Relaxed surfaces of ScO2 (C2/m)

Miller indices refer to the conventional cell with roughly a = 6.6 Å, b = 3.4 Å, c = 5.7 Å, beta = 95.9°. A slab's termination, or an adsorbate's site, needn't be the most stable one. Unless it was free, the lattice is the bulk crystal's, which may come from another functional.

A (11-1) slab (20 O and 10 Sc atoms), relaxed in r2SCAN:
30
Lattice="3.6909 0 0 1.6377 6.3356 0 0 0 27.2789" pbc="T T F"
O 1.27 1.789 7.549
O 4.068 4.554 7.838
Sc 3.118 2.606 8.119
O 1.694 4.418 8.466
Sc 2.922 6.282 8.452
O 3.093 0.707 9.094
O 3.387 3.136 10.141
O 2.687 5.852 10.566
Sc 1.543 3.954 10.763
Sc 3.381 1.224 11.091
O 3.89 5.634 11.336
O 1.523 2.042 11.714
O 1.865 4.427 12.843
O 3.191 0.81 13.262
Sc 3.701 5.231 13.51
Sc 1.843 2.523 13.768
O 0.716 0.608 14.017
O 3.68 3.327 14.435
O 4.021 5.712 15.565
O 1.654 2.12 15.943
Sc 0.525 0.194 16.188
Sc 4.001 3.8 16.516
O 2.857 1.902 16.713
O 2.157 4.618 17.138
O 0.814 0.712 18.185
Sc 2.622 1.472 18.827
O 3.85 3.336 18.813
Sc 2.426 5.148 19.16
O 1.476 3.2 19.441
O 4.275 5.965 19.73

A (201) slab (20 O and 10 Sc atoms), relaxed in r2SCAN:
30
Lattice="3.3679 0 0 -1.684 6.9003 0 0 0 27.7489" pbc="T T F"
O 1.684 4.451 7.599
O 0 0.039 7.927
Sc 0 5.508 8.236
O 0 1.34 8.616
Sc 1.684 2.808 8.738
O 0 3.783 9.517
O 0 6.348 10.172
O 1.684 1.933 10.743
Sc 0 0.487 10.884
Sc 0 4.59 11.418
O 1.684 3.109 11.589
O 1.684 5.648 12.131
O 0 1.262 12.88
O 0 3.771 13.469
Sc 1.684 2.307 13.654
Sc 1.684 6.433 14.095
O 0 4.969 14.28
O 1.684 0.578 14.869
O 1.684 3.092 15.618
O 1.684 5.631 16.16
Sc 0 4.15 16.331
Sc 1.684 1.352 16.865
O 1.684 6.807 17.006
O 0 2.392 17.577
O 0 4.956 18.232
Sc 1.684 5.931 19.011
O 1.684 0.499 19.133
Sc 0 3.232 19.513
O 1.684 1.8 19.822
O 1.684 4.289 20.15

A (001) slab (12 O and 6 Sc atoms), relaxed in r2SCAN:
18
Lattice="3.3679 0 0 -1.684 3.2844 0 0 0 30.3749" pbc="T T F"
O 1.684 2.841 7.4
Sc 0 1.685 7.901
O 1.684 0.973 9.217
O 0 2.902 9.726
Sc 1.684 2.242 11.041
O 0 1.021 11.494
O 1.684 2.262 13.167
Sc 0 1.04 13.618
O 1.684 0.385 14.929
O 0 2.319 15.446
Sc 1.684 1.664 16.757
O 0 0.442 17.208
O 1.684 1.683 18.881
Sc 0 0.461 19.334
O 0 3.086 20.649
O 0 1.73 21.158
Sc 1.684 1.019 22.473
O 1.684 3.147 22.975
